Relaxed structures from a DFT study of these cases:
- a Ga dangling bond (backed by three N) with added F near the interface of SiO2 on the polar faces of Al0.25Ga0.75N
- a Ga dangling bond (backed by three N) near the interface of SiO2 on the polar faces of Al0.25Ga0.75N

They can include metastable forms and reference structures, such as a clean host or a free molecule. Learned potentials proposed many of the starting structures, and made any amorphous part.

A periodic cell (Al20FGa59H6N75O73Si33, net moment 1 μB), relaxed in r2SCAN:
267
Lattice="11.4786 0 0 -0.4415 11.4701 0 0.8757 -0.6175 24.9292" pbc="T T T"
N 2.244 8.802 0.357
N 8.502 7.145 0.465
N 5.455 7.884 0.598
N 4.63 11.015 0.585
N 9.41 4.136 0.668
N 6.248 4.87 0.729
N 3.295 5.705 0.708
N 0.146 6.424 0.678
N 7.236 1.898 0.845
N 1.04 3.372 0.848
N 10.744 9.546 0.844
N 7.783 10.31 0.836
N 1.889 0.384 0.862
N 10.383 1.109 0.932
N 4.142 2.669 0.956
Ga 4.062 9.211 1.042
Ga 8.036 5.384 1.245
Ga 1.903 7 1.245
Ga 10.287 7.69 1.225
Ga 6.8 0.084 1.337
Ga 3.757 0.813 1.294
Ga 11.157 4.68 1.327
Ga 7.224 8.485 1.277
Al 1.044 10.039 1.27
Ga 9.027 2.379 1.397
Ga 2.793 3.959 1.416
Al 5.028 6.156 1.361
Al 9.479 10.838 1.447
Al 0.604 1.632 1.461
Ga 5.921 3.156 1.501
N 3.852 8.682 2.888
N 8.048 5.431 3.239
N 1.913 6.942 3.243
N 10.278 7.709 3.208
N 7.186 8.441 3.214
N 1.077 9.98 3.195
N 6.872 0.232 3.281
N 3.726 0.87 3.287
N 0.645 1.628 3.326
N 9.04 2.435 3.341
N 11.179 4.675 3.275
N 5.023 6.153 3.269
N 9.432 10.791 3.318
N 5.922 3.205 3.417
N 2.8 3.995 3.352
Al 5.41 7.945 3.846
Ga 1.955 0.311 3.899
Ga 10.338 1.114 3.936
Ga 9.418 4.225 3.931
Al 6.335 4.968 3.93
Al 3.265 5.742 3.901
Ga 0.135 6.454 3.881
Ga 8.518 7.212 3.881
Al 2.272 8.692 3.865
Ga 10.757 9.496 3.866
Ga 7.627 10.266 3.91
Ga 7.303 1.964 3.979
Ga 4.115 2.712 3.954
Ga 1.031 3.425 3.95
Ga 5.17 0.012 4.121
F 5.262 9.711 4.164
N 1.943 0.356 5.842
N 6.34 4.965 5.83
N 3.233 5.76 5.809
N 8.531 7.251 5.845
N 5.409 7.957 5.821
N 2.424 8.762 5.78
N 10.781 9.52 5.817
N 10.32 1.116 5.873
N 7.218 1.866 5.92
N 4.115 2.681 5.897
N 0.996 3.45 5.885
N 9.459 4.23 5.882
N 0.195 6.462 5.857
N 7.608 10.316 5.882
N 4.596 11.149 6.021
Al 1.944 6.997 6.42
Al 4.178 9.287 6.424
Ga 0.612 1.631 6.487
Ga 9.005 2.419 6.48
Ga 5.909 3.196 6.513
Ga 2.776 3.981 6.471
Al 11.195 4.71 6.468
Ga 8.088 5.473 6.527
Ga 5.015 6.225 6.532
Ga 10.306 7.75 6.465
Ga 7.165 8.497 6.497
Ga 1.065 10.043 6.462
Ga 9.426 10.781 6.454
Al 6.803 0.128 6.554
Ga 3.664 0.908 6.564
N 1.943 6.982 8.323
N 6.789 0.13 8.434
N 0.655 1.59 8.433
N 8.992 2.402 8.398
N 2.815 3.936 8.409
N 11.197 4.684 8.353
N 10.287 7.783 8.415
N 4.194 9.257 8.359
N 1.08 10.11 8.429
N 9.45 10.778 8.396
N 3.665 0.921 8.499
N 5.873 3.237 8.469
N 8.045 5.455 8.484
N 5.066 6.247 8.529
N 7.145 8.491 8.473
Ga 2.4 8.778 8.921
Ga 10.317 1.112 8.994
Al 4.123 2.706 8.984
Ga 9.431 4.184 9.038
Ga 0.134 6.482 8.951
Ga 7.676 10.285 9.027
Ga 4.572 11.063 9.04
Al 1.955 0.384 9.081
Ga 7.225 1.933 9.061
Ga 1.039 3.403 9.057
Ga 3.279 5.702 9.053
Ga 8.525 7.252 9.116
Ga 10.79 9.548 9.084
Al 6.332 4.962 9.158
Al 5.431 8.021 9.152
N 4.096 2.755 10.817
N 10.311 1.131 10.9
N 9.447 4.117 10.949
N 0.167 6.505 10.877
N 2.376 8.704 10.858
N 7.709 10.3 10.944
N 1.997 0.402 11.027
N 7.268 1.933 11.008
N 1.003 3.321 11.003
N 3.208 5.739 11.041
N 4.543 11.039 11.033
N 6.33 4.946 11.12
N 8.549 7.255 11.06
N 10.841 9.591 11.087
Al 1.885 6.974 11.206
N 5.354 8.093 11.155
Ga 6.806 0.125 11.54
Ga 3.814 1.018 11.525
Ga 11.211 4.689 11.535
Al 0.559 1.553 11.588
Al 9.034 2.384 11.583
Ga 5.833 3.099 11.613
Ga 1.191 10.062 11.592
Ga 9.447 10.842 11.557
Ga 2.753 3.912 11.686
Ga 8.175 5.422 11.68
Ga 7.229 8.549 11.702
Al 3.957 9.35 11.667
Ga 4.985 6.23 11.814
Ga 10.342 7.754 11.755
O 5.083 1.973 13.051
O 2.683 9.755 13.116
O 11.723 0.964 13.205
H 2.791 3.807 13.204
O 6.955 -0.062 13.311
O 9.319 2.14 13.275
O 11.407 5.154 13.275
H 10.553 7.868 13.268
O 8.71 5.264 13.394
O 7.538 8.915 13.473
O 4.992 6.038 13.642
O 9.099 11.041 13.762
Si 10.305 1.087 13.985
Si 7.514 10.41 14.059
Si 10.102 5.246 14.203
O 3.279 7.702 14.626
Si 5.218 2.273 14.659
Si 3.014 9.286 14.687
O 6.396 3.415 14.775
O 4.404 10.052 14.916
Si 4.147 6.365 14.976
O 3.743 2.719 15.154
O 10.172 4.009 15.236
O 10.111 6.561 15.188
O 3.008 5.236 15.271
O 10.634 1.463 15.52
O 5.626 1.022 15.585
O 6.931 10.474 15.58
O 1.166 3.24 15.7
Si 2.702 3.747 15.838
O 1.891 9.56 15.818
O 7.763 5.593 15.897
Si 5.385 10.918 15.868
Si 11.079 2.96 16.03
Si 7.133 4.079 16.07
O 5.052 6.6 16.342
Si 8.957 6.673 16.296
O 8.638 8.269 16.528
O 10.92 9.662 16.64
O 8.144 3.013 16.749
O 5.929 4.279 17.144
Si 0.967 9.397 17.157
O 2.996 3.762 17.406
Si 9.477 9.398 17.354
O 4.891 10.563 17.357
O 10.632 3.073 17.595
O 8.62 10.751 17.637
Si 5.593 5.775 17.668
O 9.474 6.181 17.752
O 1.074 7.931 17.889
Si 9.074 2.972 18.089
O 1.433 10.537 18.235
O 6.922 6.289 18.494
O 4.391 5.64 18.731
Si 3.14 4.606 18.755
Si 5.377 -0.455 18.909
O 8.891 1.592 18.889
Si 8.431 5.786 18.93
O 9.889 8.915 18.85
Si 8.479 0.042 18.969
O 1.83 5.536 18.955
O 4.488 0.893 19.113
O 8.577 4.172 19.076
O 6.903 -0.059 19.172
Si 1.384 7.062 19.252
Si 1.686 -0.366 19.758
O 3.405 3.439 19.831
O 4.459 9.726 19.791
O 2.1 1.184 19.959
O 2.607 7.816 19.987
Si 3.587 1.854 20.081
O 11.579 6.884 20.243
Si 9.962 9.842 20.19
O 11.191 10.881 20.185
O 8.906 6.508 20.29
O 8.658 10.776 20.276
Si 3.268 9.104 20.705
O 2.151 10.27 20.802
Si 10.203 7.124 21.047
O 10.066 8.716 21.325
O 4.337 1.87 21.508
O 5.786 -0.286 22.065
O 3.616 8.643 22.231
O 10.138 6.443 22.549
Si 5.256 1.13 22.588
O 6.158 8.601 23.1
O 1.487 7.303 23.174
O 5.333 4.105 23.254
O 11.487 4.238 23.257
O 2.748 4.708 23.33
O 7.439 6.216 23.312
O 6.468 1.891 23.358
O 10.203 1.879 23.377
O 8.786 4.06 23.357
O 1.562 0.891 23.51
O 4.722 6.553 23.474
Si 2.625 8.372 23.505
Ga 6.039 10.335 23.487
O 7.773 10.879 23.548
Ga 1.17 5.561 23.648
O 8.747 8.305 23.565
O 1.956 9.866 23.633
O 10.352 10.328 23.609
O 4.146 0.617 23.737
Ga 7.027 3.679 23.716
Si 8.98 6.717 23.654
Si 10.215 3.428 23.779
Si 4.208 5.048 23.831
Si 6.188 7.187 23.762
Ga 11.297 0.569 23.88
Si 2.719 -0.07 24.027
Si 8.879 9.835 23.993
H 8.08 1.273 24.749
H 1.939 2.735 24.751
H 11.554 9.028 24.753
H 5.113 2.103 24.872

A periodic cell (Al20FGa59H6N75O73Si33, charge +1), relaxed in r2SCAN:
267
Lattice="11.4786 0 0 -0.4415 11.4701 0 0.8757 -0.6175 24.9292" pbc="T T T"
N 2.271 8.835 0.38
N 8.538 7.149 0.451
N 4.648 11.12 0.523
N 9.415 4.148 0.671
N 6.275 4.843 0.692
N 3.279 5.683 0.67
N 0.183 6.436 0.683
N 1.891 0.407 0.848
N 1.038 3.384 0.84
N 5.437 7.909 0.765
N 10.757 9.559 0.835
N 7.809 10.357 0.789
N 10.388 1.128 0.914
N 7.246 1.887 0.855
N 4.143 2.701 0.94
Ga 4.036 9.378 1.043
Ga 8.045 5.391 1.233
Ga 1.938 7.024 1.238
Ga 10.327 7.701 1.221
Ga 7.34 8.536 1.195
Ga 6.805 0.077 1.339
Ga 3.75 0.859 1.293
Ga 11.165 4.694 1.325
Al 5.012 6.056 1.277
Al 1.05 10.065 1.271
Al 0.603 1.648 1.448
Ga 9.031 2.386 1.396
Ga 2.782 3.959 1.42
Al 9.499 10.861 1.427
Ga 5.928 3.143 1.486
N 4.045 9.296 3.011
Al 5.413 8 3.128
N 7.213 8.49 3.144
N 8.041 5.449 3.231
N 5.011 6.171 3.167
N 1.999 7.019 3.24
N 10.29 7.717 3.205
N 1.1 9.986 3.192
N 6.779 0.073 3.294
N 3.733 0.86 3.276
N 0.635 1.643 3.314
N 8.983 2.403 3.344
N 11.181 4.692 3.276
N 9.447 10.792 3.303
N 5.923 3.202 3.403
N 2.817 4 3.357
Al 2.403 8.775 3.848
Ga 1.957 0.33 3.874
Ga 10.333 1.122 3.926
Ga 4.132 2.655 3.94
Ga 1.039 3.435 3.942
Ga 9.403 4.209 3.919
Al 6.327 4.978 3.904
Al 3.286 5.752 3.89
Ga 0.184 6.482 3.867
Ga 8.522 7.222 3.871
Ga 10.789 9.501 3.859
Ga 7.665 10.258 3.902
Ga 4.569 11.009 3.891
Ga 7.221 1.865 3.963
F 5.109 8.291 4.894
N 1.95 0.341 5.824
N 6.334 4.973 5.814
N 3.27 5.764 5.809
N 0.217 6.454 5.846
N 8.544 7.247 5.841
N 2.444 8.751 5.81
N 10.789 9.513 5.813
N 10.331 1.115 5.863
N 7.204 1.823 5.902
N 4.128 2.651 5.885
N 1.005 3.447 5.876
N 9.451 4.219 5.871
N 7.633 10.292 5.872
N 4.605 10.984 5.885
Al 1.956 6.993 6.43
N 5.463 8.001 6.397
Al 6.771 0.076 6.497
Ga 3.708 0.847 6.487
Ga 0.628 1.624 6.479
Ga 8.993 2.398 6.462
Ga 5.916 3.167 6.495
Ga 2.785 3.954 6.462
Al 11.197 4.701 6.458
Ga 8.094 5.463 6.529
Ga 10.34 7.739 6.465
Ga 1.065 10.035 6.467
Ga 9.453 10.79 6.455
Ga 4.999 6.101 6.637
Ga 7.341 8.535 6.622
Al 4.075 9.331 6.62
N 11.194 4.676 8.342
N 1.947 6.971 8.332
N 6.765 0.106 8.396
N 3.682 0.897 8.443
N 0.661 1.58 8.422
N 8.987 2.388 8.381
N 2.82 3.931 8.4
N 10.288 7.775 8.417
N 1.072 10.098 8.438
N 9.442 10.771 8.393
N 5.878 3.233 8.451
N 8.042 5.451 8.485
N 4.153 9.267 8.495
N 5.061 6.23 8.594
N 7.158 8.487 8.553
Ga 10.321 1.107 8.99
Ga 7.221 1.912 9.043
Al 4.125 2.686 8.961
Ga 1.038 3.394 9.049
Ga 9.431 4.167 9.031
Ga 0.137 6.468 8.962
Ga 2.353 8.757 8.999
Al 1.968 0.376 9.071
Ga 3.255 5.686 9.098
Ga 10.782 9.546 9.102
Ga 7.672 10.309 9.06
Ga 4.566 11.081 9.1
Al 6.341 4.94 9.188
Ga 8.546 7.23 9.161
Al 5.422 8.019 9.233
N 4.096 2.739 10.795
N 10.31 1.124 10.892
N 9.441 4.107 10.941
N 0.159 6.493 10.882
N 2.351 8.68 10.924
N 2.005 0.399 11.018
N 7.265 1.922 10.993
N 0.998 3.314 10.991
N 7.704 10.304 10.966
N 6.33 4.933 11.135
N 3.197 5.725 11.072
N 8.552 7.247 11.092
N 10.835 9.59 11.099
N 4.542 11.043 11.07
N 5.349 8.086 11.2
Al 1.867 6.951 11.283
Ga 11.204 4.675 11.537
Ga 6.804 0.128 11.57
Ga 3.813 1.023 11.565
Al 0.559 1.545 11.579
Al 9.034 2.374 11.576
Ga 5.829 3.085 11.608
Ga 1.182 10.071 11.632
Ga 9.447 10.844 11.585
Ga 2.749 3.886 11.684
Ga 8.175 5.406 11.697
Ga 7.231 8.548 11.731
Al 3.944 9.352 11.704
Ga 4.982 6.214 11.842
Ga 10.349 7.75 11.777
O 5.065 1.964 13.044
O 2.667 9.809 13.133
O 11.726 0.947 13.193
H 2.785 3.741 13.199
O 6.969 -0.043 13.335
O 9.329 2.134 13.266
O 11.414 5.15 13.272
H 10.59 7.871 13.285
O 8.719 5.242 13.399
O 7.541 8.922 13.494
O 4.993 6.018 13.659
O 9.107 11.038 13.761
Si 10.314 1.085 13.984
Si 7.518 10.417 14.08
Si 10.111 5.239 14.209
O 3.26 7.705 14.564
Si 5.208 2.273 14.658
Si 3.012 9.293 14.688
O 6.393 3.408 14.757
O 4.423 10.025 14.902
Si 4.121 6.371 14.969
O 3.737 2.734 15.144
O 10.175 4.002 15.236
O 10.113 6.559 15.181
O 2.975 5.246 15.251
O 10.639 1.458 15.518
O 5.601 1.014 15.576
O 6.93 10.484 15.597
O 1.161 3.232 15.702
Si 2.691 3.757 15.831
O 1.909 9.559 15.833
O 7.751 5.61 15.876
Si 5.376 10.914 15.866
Si 11.076 2.955 16.037
Si 7.12 4.095 16.051
O 5.01 6.625 16.339
Si 8.95 6.681 16.283
O 8.645 8.281 16.512
O 10.93 9.668 16.631
O 8.13 3.033 16.737
O 5.905 4.302 17.11
Si 0.971 9.401 17.164
Si 9.485 9.407 17.342
O 4.858 10.559 17.345
O 2.994 3.782 17.395
O 10.617 3.071 17.597
O 8.634 10.763 17.623
Si 5.57 5.791 17.654
O 9.457 6.185 17.74
O 1.073 7.932 17.887
Si 9.054 2.982 18.081
O 1.431 10.535 18.247
O 6.904 6.302 18.474
Si 3.128 4.617 18.748
O 4.38 5.65 18.73
O 9.893 8.924 18.841
Si 5.365 -0.458 18.896
Si 8.471 0.048 18.949
O 8.86 1.603 18.877
Si 8.409 5.793 18.913
O 1.815 5.539 18.956
O 6.896 -0.076 19.142
O 4.482 0.892 19.11
O 8.555 4.181 19.069
Si 1.374 7.066 19.25
Si 1.684 -0.366 19.769
O 3.387 3.444 19.817
O 4.453 9.723 19.783
O 2.095 1.185 19.966
O 2.592 7.815 20
Si 3.578 1.862 20.066
O 11.562 6.896 20.236
Si 9.953 9.852 20.18
O 11.191 10.879 20.201
O 8.878 6.518 20.275
O 8.652 10.79 20.26
Si 3.267 9.105 20.7
O 2.155 10.274 20.814
Si 10.178 7.134 21.021
O 10.031 8.722 21.317
O 4.337 1.902 21.491
O 5.787 -0.262 22.036
O 3.64 8.641 22.225
O 10.118 6.444 22.523
Si 5.249 1.151 22.56
O 5.366 4.151 23.211
O 1.504 7.328 23.209
O 6.468 1.9 23.342
O 8.801 4.105 23.348
O 11.5 4.264 23.275
O 2.763 4.731 23.263
O 6.143 8.656 23.282
O 10.2 1.904 23.375
O 7.417 6.257 23.415
O 8.262 -0.559 23.472
O 1.569 0.913 23.496
O 4.727 6.584 23.545
Si 2.653 8.395 23.503
Ga 6.069 10.428 23.479
Ga 1.196 5.576 23.642
Si 8.99 6.722 23.644
O 8.764 8.316 23.575
O 1.982 9.883 23.631
O 10.392 10.342 23.578
O 4.147 0.647 23.717
Ga 7.046 3.67 23.676
Si 10.223 3.452 23.776
Si 4.213 5.053 23.795
Ga 11.304 0.593 23.854
Si 6.173 7.222 23.873
Si 8.911 9.866 23.94
Si 2.726 -0.046 24.012
H 1.94 2.746 24.743
H 11.576 9.037 24.742
H 8.089 1.244 24.758
H 5.104 2.125 24.854

A periodic cell (Al20FGa59H6N75O73Si33, charge -1), relaxed in r2SCAN:
267
Lattice="11.4786 0 0 -0.4415 11.4701 0 0.8757 -0.6175 24.9292" pbc="T T T"
N 8.529 7.143 0.425
N 2.249 8.833 0.357
N 4.637 11.095 0.499
N 5.434 7.931 0.644
N 9.409 4.144 0.667
N 6.25 4.879 0.719
N 3.295 5.713 0.688
N 0.166 6.435 0.678
N 1.882 0.406 0.837
N 7.231 1.897 0.847
N 1.04 3.389 0.841
N 10.744 9.562 0.821
N 7.801 10.358 0.767
N 10.382 1.127 0.909
N 4.137 2.697 0.931
Ga 4.038 9.338 1.044
Ga 8.04 5.396 1.239
Ga 1.921 7.026 1.243
Ga 10.308 7.704 1.221
Ga 7.297 8.526 1.169
Ga 6.792 0.076 1.331
Ga 3.75 0.848 1.294
Ga 11.158 4.693 1.335
Al 5.023 6.153 1.321
Al 1.038 10.064 1.271
Ga 9.018 2.382 1.403
Ga 2.791 3.971 1.422
Al 9.484 10.857 1.432
Al 0.6 1.649 1.453
Ga 5.915 3.159 1.493
N 3.985 9.271 2.971
N 7.26 8.465 3.075
N 8.043 5.436 3.223
N 5.022 6.263 3.242
N 1.973 7.006 3.226
N 10.296 7.712 3.195
N 1.076 9.99 3.181
N 6.769 0.074 3.275
N 3.725 0.863 3.264
N 0.629 1.644 3.313
N 8.976 2.397 3.343
N 2.821 4.008 3.349
N 11.174 4.685 3.278
N 9.44 10.793 3.298
N 5.912 3.212 3.4
Al 5.43 8.105 3.397
Al 2.375 8.766 3.824
Ga 1.954 0.328 3.88
Ga 10.326 1.115 3.937
Ga 1.041 3.435 3.949
Ga 9.396 4.2 3.932
Al 6.329 4.987 3.922
Al 3.274 5.764 3.905
Ga 0.175 6.477 3.878
Ga 8.528 7.214 3.858
Ga 10.775 9.5 3.867
Ga 7.65 10.242 3.91
Ga 4.561 10.996 3.908
Ga 7.207 1.859 3.966
Ga 4.126 2.653 3.954
F 5.593 9.162 4.742
N 1.942 0.34 5.825
N 6.343 4.933 5.812
N 3.239 5.734 5.8
N 0.212 6.451 5.85
N 8.54 7.235 5.817
N 2.454 8.737 5.76
N 10.793 9.508 5.814
N 10.326 1.109 5.868
N 7.205 1.819 5.901
N 4.116 2.658 5.892
N 0.996 3.438 5.878
N 9.449 4.213 5.878
N 7.655 10.298 5.877
N 4.572 11.058 5.902
Al 1.966 6.99 6.427
Al 6.768 0.069 6.497
Ga 3.698 0.853 6.513
Ga 0.619 1.615 6.484
Ga 8.988 2.391 6.471
Ga 5.912 3.155 6.51
Ga 2.776 3.953 6.476
Al 11.193 4.698 6.464
Ga 8.081 5.464 6.536
Ga 10.32 7.737 6.468
Al 4.178 9.266 6.487
Ga 1.089 10.02 6.456
Ga 9.444 10.776 6.471
Ga 4.998 6.098 6.596
Ga 7.244 8.494 6.563
N 5.43 7.901 6.657
N 11.191 4.667 8.348
N 1.958 6.962 8.332
N 6.771 0.091 8.4
N 0.652 1.573 8.426
N 8.986 2.381 8.392
N 2.802 3.91 8.412
N 10.301 7.76 8.418
N 4.107 9.324 8.43
N 1.067 10.091 8.426
N 9.452 10.774 8.409
N 3.667 0.907 8.467
N 5.882 3.197 8.468
N 8.037 5.443 8.495
N 7.26 8.5 8.542
N 5.034 6.095 8.61
Al 5.44 7.962 8.597
Ga 10.32 1.102 8.998
Al 4.12 2.682 8.975
Ga 9.423 4.166 9.037
Ga 0.149 6.464 8.956
Ga 2.377 8.763 8.976
Al 1.959 0.363 9.066
Ga 7.219 1.886 9.052
Ga 1.033 3.382 9.054
Ga 3.259 5.661 9.121
Ga 10.787 9.535 9.089
Ga 7.677 10.285 9.067
Ga 4.561 11.061 9.082
Al 6.334 4.912 9.214
Ga 8.549 7.232 9.177
N 4.093 2.734 10.815
N 10.31 1.117 10.907
N 0.164 6.484 10.882
N 2.359 8.677 10.907
N 1.988 0.385 11.017
N 7.266 1.907 11.006
N 0.996 3.304 10.998
N 9.442 4.101 10.951
N 7.699 10.293 10.981
N 3.189 5.708 11.103
N 8.558 7.236 11.114
N 10.838 9.579 11.097
N 4.54 11.033 11.068
N 6.336 4.916 11.166
Al 1.876 6.95 11.261
N 5.344 8.076 11.401
Ga 3.8 0.998 11.52
Ga 11.207 4.672 11.531
Ga 6.798 0.108 11.575
Al 0.559 1.54 11.585
Al 9.03 2.368 11.584
Ga 5.832 3.078 11.621
Ga 1.193 10.048 11.624
Ga 9.44 10.824 11.556
Ga 2.746 3.882 11.704
Ga 8.172 5.402 11.706
Ga 7.189 8.526 11.747
Al 3.98 9.31 11.68
Ga 10.347 7.744 11.774
Ga 4.989 6.239 11.864
O 5.09 1.974 13.064
O 2.627 9.789 13.138
O 11.735 0.987 13.218
H 2.744 3.7 13.219
O 6.974 -0.06 13.348
O 9.328 2.152 13.281
O 11.411 5.127 13.28
H 10.644 7.86 13.275
O 8.714 5.222 13.42
O 7.628 8.923 13.506
O 4.952 5.916 13.695
O 9.118 11.059 13.804
Si 10.313 1.1 13.991
Si 7.542 10.411 14.085
Si 10.111 5.234 14.211
O 3.279 7.701 14.6
Si 5.226 2.28 14.663
Si 3.004 9.287 14.673
O 6.418 3.405 14.782
O 4.399 10.048 14.902
Si 4.112 6.349 14.988
O 3.762 2.753 15.166
O 10.11 6.565 15.18
O 10.19 4.026 15.28
O 2.941 5.26 15.327
O 10.631 1.47 15.535
O 5.612 1.023 15.594
O 6.927 10.47 15.602
O 1.172 3.214 15.736
O 1.904 9.552 15.832
Si 2.698 3.75 15.854
O 7.75 5.614 15.898
Si 5.377 10.915 15.854
Si 11.083 2.955 16.055
Si 7.133 4.094 16.068
Si 8.954 6.684 16.283
O 5.013 6.611 16.361
O 8.642 8.281 16.526
O 10.925 9.674 16.632
O 8.147 3.039 16.761
O 5.924 4.292 17.139
Si 0.969 9.404 17.153
Si 9.48 9.413 17.342
O 4.861 10.562 17.343
O 3.009 3.745 17.423
O 10.632 3.063 17.623
O 8.633 10.772 17.63
Si 5.578 5.783 17.668
O 9.464 6.188 17.742
O 1.066 7.938 17.886
Si 9.069 2.985 18.102
O 1.427 10.543 18.235
O 6.91 6.3 18.491
O 4.391 5.636 18.749
Si 3.135 4.609 18.758
O 9.892 8.93 18.84
Si 5.362 -0.451 18.889
O 8.863 1.606 18.9
O 1.824 5.541 18.939
Si 8.419 5.8 18.919
Si 8.468 0.05 18.957
O 6.893 -0.069 19.145
O 4.482 0.904 19.103
O 8.575 4.189 19.089
Si 1.379 7.066 19.24
Si 1.679 -0.36 19.756
O 3.377 3.451 19.846
O 4.442 9.736 19.78
O 2.099 1.187 19.962
O 2.601 7.816 19.984
Si 3.582 1.866 20.073
O 11.571 6.885 20.225
Si 9.956 9.858 20.179
O 11.18 10.903 20.177
O 8.888 6.539 20.272
O 8.646 10.781 20.265
Si 3.259 9.108 20.698
O 2.134 10.266 20.799
Si 10.195 7.137 21.022
O 10.07 8.728 21.309
O 4.348 1.899 21.489
O 5.786 -0.26 22.035
O 3.62 8.647 22.22
O 10.127 6.442 22.513
Si 5.256 1.15 22.569
O 6.161 8.636 23.128
O 5.346 4.14 23.227
O 1.492 7.322 23.18
O 6.471 1.91 23.337
O 11.486 4.267 23.262
O 2.756 4.727 23.299
O 7.424 6.251 23.344
O 8.247 -0.57 23.45
O 10.205 1.907 23.358
O 8.788 4.092 23.355
O 1.562 0.914 23.483
O 4.718 6.581 23.487
O 8.772 8.318 23.547
Si 2.632 8.394 23.503
Ga 6.058 10.388 23.466
O 10.378 10.354 23.547
Si 8.986 6.722 23.628
O 1.966 9.889 23.608
O 4.137 0.649 23.706
Ga 7.029 3.69 23.707
Ga 1.183 5.577 23.654
Si 10.217 3.45 23.781
Si 4.211 5.065 23.815
Si 6.173 7.226 23.792
Ga 11.299 0.595 23.863
Si 8.904 9.868 23.93
Si 2.717 -0.046 24.008
H 1.941 2.755 24.745
H 11.559 9.04 24.73
H 8.073 1.258 24.75
H 5.098 2.124 24.847
